Relaxed structures from a DFT study of SiH3 adsorbed on bare anatase TiO2(101)

They can include metastable forms and reference structures, such as a clean host or a free molecule. Learned potentials proposed many of the starting structures, and made any amorphous part.

A slab (H3O96SiTi48, net moment 1 μB), relaxed in r2SCAN+rVV10 with the first 36 atoms held:
148
Lattice="11.3252 0 0 0 10.2475 0 0 0 30" pbc="T T F"
O 3.773 1.525 5
O 7.548 1.525 5
O 11.323 1.525 5
O 1.885 6.649 5
O 5.661 6.649 5
O 9.436 6.649 5
O 1.886 3.627 5.66
O 5.661 3.627 5.66
O 9.436 3.627 5.66
O 3.773 8.751 5.66
O 7.548 8.751 5.66
O 11.323 8.751 5.66
Ti 3.774 3.12 5.878
Ti 7.549 3.12 5.878
Ti 11.324 3.12 5.878
Ti 1.886 8.243 5.878
Ti 5.661 8.243 5.878
Ti 9.436 8.243 5.878
Ti 3.773 0.345 6.408
Ti 7.548 0.345 6.408
Ti 11.323 0.345 6.408
O 3.773 5.083 6.402
O 7.548 5.083 6.402
O 11.323 5.083 6.402
Ti 1.885 5.469 6.408
Ti 5.66 5.469 6.408
Ti 9.435 5.469 6.408
O 1.886 10.207 6.402
O 5.661 10.207 6.402
O 9.436 10.207 6.402
O 3.773 2.171 7.378
O 7.549 2.171 7.378
O 11.324 2.171 7.378
O 1.886 7.295 7.378
O 5.661 7.295 7.378
O 9.436 7.295 7.378
O 3.774 10.161 8.449
O 1.885 5.038 8.453
O 5.662 5.038 8.452
O 9.436 5.038 8.453
O 7.549 10.162 8.453
O 11.323 10.162 8.453
Ti 3.773 1.676 9.302
Ti 7.55 1.664 9.318
Ti 11.322 1.664 9.318
Ti 1.88 6.785 9.318
Ti 5.667 6.786 9.318
Ti 9.436 6.785 9.32
O 1.886 2.06 9.383
O 5.66 2.06 9.382
O 9.436 2.06 9.384
O 3.773 7.184 9.377
O 7.549 7.183 9.381
O 11.323 7.183 9.381
O 3.773 3.563 9.935
O 7.548 3.564 9.938
O 11.324 3.564 9.938
O 1.885 8.686 9.935
O 5.662 8.686 9.936
O 9.436 8.686 9.939
Ti 1.883 3.943 9.992
Ti 5.663 3.943 9.99
Ti 9.436 3.944 9.994
Ti 3.773 9.054 9.973
Ti 7.55 9.069 9.991
Ti 11.322 9.068 9.991
O 3.773 0.602 10.845
O 7.549 0.601 10.853
O 11.323 0.601 10.853
O 1.886 5.725 10.854
O 5.661 5.725 10.853
O 9.436 5.725 10.854
O 1.885 3.514 11.963
O 5.661 3.515 11.962
O 9.436 3.516 11.965
O 0.001 8.637 11.963
O 3.772 8.636 11.959
O 7.548 8.638 11.964
Ti 3.773 0.214 12.736
Ti 7.551 0.178 12.8
Ti 11.321 0.178 12.799
Ti 1.869 5.295 12.802
Ti 5.679 5.295 12.801
Ti 9.436 5.296 12.806
O 1.888 0.55 12.882
O 9.436 0.548 12.888
O 5.659 0.551 12.88
O 3.774 5.679 12.88
O 7.55 5.674 12.881
O 11.323 5.674 12.881
O 3.773 2.058 13.428
O 7.549 2.057 13.43
O 11.323 2.056 13.43
O 1.887 7.176 13.443
O 5.662 7.177 13.437
O 9.436 7.18 13.434
Ti 3.774 7.542 13.442
Ti 1.88 2.452 13.485
Ti 5.666 2.453 13.482
Ti 9.436 2.453 13.486
Ti 7.553 7.585 13.487
Ti 11.319 7.584 13.486
O 1.877 4.198 14.364
O 5.669 4.199 14.364
O 9.435 4.199 14.369
O -0.001 9.321 14.367
O 3.777 9.341 14.358
O 7.543 9.322 14.37
O 1.875 1.945 15.443
O 5.67 1.947 15.439
O 9.437 1.946 15.439
O 7.551 7.068 15.442
O 11.317 7.068 15.44
O 3.784 7.092 15.455
Ti 3.774 9 16.192
Ti 1.855 3.773 16.373
Ti 5.688 3.775 16.371
Ti 9.435 3.778 16.381
O 0 4.159 16.424
O 3.772 4.205 16.369
O 7.542 4.161 16.426
Ti 7.553 8.903 16.376
Ti 11.321 8.904 16.372
O 1.896 9.281 16.407
O 5.649 9.274 16.428
O 9.437 9.279 16.43
Ti 5.676 1.012 16.946
Ti 9.437 1.009 16.941
Ti 3.774 6.053 16.882
Ti 7.554 6.141 16.949
Ti 11.317 6.139 16.946
Ti 1.871 1.011 16.951
O 0.002 0.499 17.148
O 3.774 0.485 17.127
O 7.545 0.501 17.144
O 9.436 5.626 17.148
O 1.897 5.625 17.157
O 5.645 5.631 17.161
O 1.905 2.611 17.809
O 5.641 2.61 17.806
O 9.435 2.604 17.809
O 0.024 7.728 17.814
O 7.538 7.728 17.816
O 3.727 7.734 17.899
Si 3.454 8.352 19.41
H 2.295 9.279 19.365
H 4.66 9.096 19.846
H 3.174 7.229 20.333

A slab (H3O96SiTi48, net moment 1 μB), relaxed in r2SCAN+rVV10 with the first 36 atoms held:
148
Lattice="11.3252 0 0 0 10.2475 0 0 0 30" pbc="T T F"
O 3.773 1.525 5
O 7.548 1.525 5
O 11.323 1.525 5
O 1.885 6.649 5
O 5.661 6.649 5
O 9.436 6.649 5
O 1.886 3.627 5.66
O 5.661 3.627 5.66
O 9.436 3.627 5.66
O 3.773 8.751 5.66
O 7.548 8.751 5.66
O 11.323 8.751 5.66
Ti 3.774 3.12 5.878
Ti 7.549 3.12 5.878
Ti 11.324 3.12 5.878
Ti 1.886 8.243 5.878
Ti 5.661 8.243 5.878
Ti 9.436 8.243 5.878
Ti 3.773 0.345 6.408
Ti 7.548 0.345 6.408
Ti 11.323 0.345 6.408
O 3.773 5.083 6.402
O 7.548 5.083 6.402
O 11.323 5.083 6.402
Ti 1.885 5.469 6.408
Ti 5.66 5.469 6.408
Ti 9.435 5.469 6.408
O 1.886 10.207 6.402
O 5.661 10.207 6.402
O 9.436 10.207 6.402
O 3.773 2.171 7.378
O 7.549 2.171 7.378
O 11.324 2.171 7.378
O 1.886 7.295 7.378
O 5.661 7.295 7.378
O 9.436 7.295 7.378
O 9.436 5.038 8.448
O 1.886 5.038 8.453
O 5.66 5.038 8.453
O -0.001 10.162 8.452
O 3.773 10.162 8.454
O 7.547 10.162 8.452
Ti 0.004 1.662 9.318
Ti 3.773 1.661 9.319
Ti 7.542 1.662 9.318
Ti 1.888 6.788 9.318
Ti 5.659 6.787 9.318
Ti 9.436 6.8 9.302
O 1.886 2.059 9.382
O 5.66 2.059 9.381
O 9.436 2.06 9.377
O 3.773 7.184 9.384
O 7.549 7.183 9.382
O 11.323 7.183 9.382
O -0.001 3.562 9.936
O 3.773 3.563 9.939
O 7.548 3.562 9.936
O 1.886 8.687 9.938
O 5.661 8.687 9.938
O 9.436 8.686 9.935
Ti 1.888 3.945 9.991
Ti 5.659 3.945 9.991
Ti 9.436 3.93 9.972
Ti 0.001 9.067 9.991
Ti 3.773 9.068 9.994
Ti 7.546 9.067 9.991
O 9.436 5.726 10.845
O 3.774 0.602 10.854
O 7.548 0.602 10.853
O 11.324 0.602 10.853
O 1.886 5.724 10.853
O 5.661 5.724 10.853
O 1.884 3.513 11.964
O 5.663 3.513 11.964
O 9.436 3.512 11.959
O -0.001 8.638 11.962
O 3.773 8.639 11.965
O 7.548 8.638 11.962
Ti 9.436 5.337 12.736
Ti 0.016 0.171 12.801
Ti 3.774 0.172 12.806
Ti 7.531 0.171 12.801
Ti 1.888 5.301 12.8
Ti 5.659 5.3 12.8
O 1.887 0.55 12.881
O 5.66 0.55 12.881
O 9.436 0.555 12.879
O 3.773 5.671 12.888
O 7.55 5.673 12.881
O 11.322 5.674 12.881
O 3.774 2.056 13.434
O 7.549 2.053 13.44
O 11.324 2.053 13.439
Ti 9.436 2.418 13.442
O 1.886 7.18 13.43
O 5.661 7.18 13.43
O 9.436 7.181 13.427
Ti 1.89 2.46 13.487
Ti 5.657 2.46 13.487
Ti 0.004 7.576 13.483
Ti 3.774 7.577 13.486
Ti 7.543 7.576 13.483
O 1.883 4.197 14.369
O 5.665 4.197 14.369
O 9.436 4.216 14.359
O 0.007 9.322 14.364
O 3.774 9.322 14.368
O 7.54 9.322 14.364
O 1.89 1.943 15.441
O 5.657 1.943 15.441
O 0.008 7.069 15.44
O 3.774 7.069 15.438
O 7.539 7.069 15.44
O 9.436 1.967 15.454
Ti 9.436 3.875 16.192
Ti 1.889 3.779 16.375
Ti 5.658 3.779 16.375
O 3.774 4.154 16.43
O 7.56 4.152 16.421
O 11.312 4.152 16.421
Ti 0.028 8.897 16.371
Ti 3.774 8.901 16.38
Ti 7.52 8.897 16.371
O 1.882 9.283 16.424
O 5.665 9.283 16.424
O 9.436 9.327 16.368
Ti 9.436 0.927 16.881
Ti 1.892 1.015 16.947
Ti 5.655 1.015 16.947
Ti 0.013 6.134 16.947
Ti 3.774 6.132 16.941
Ti 7.534 6.134 16.948
O 3.774 0.501 17.147
O 1.883 5.623 17.146
O 5.665 5.623 17.146
O 9.436 5.608 17.126
O 7.562 0.503 17.158
O 11.31 0.503 17.158
O 1.87 2.603 17.815
O 5.678 2.603 17.816
O 3.774 7.727 17.808
O 7.568 7.733 17.807
O 11.304 7.733 17.807
O 9.437 2.606 17.898
Si 9.426 3.243 19.425
H 8.217 4.087 19.59
H 10.64 4.074 19.61
H 9.412 2.127 20.398
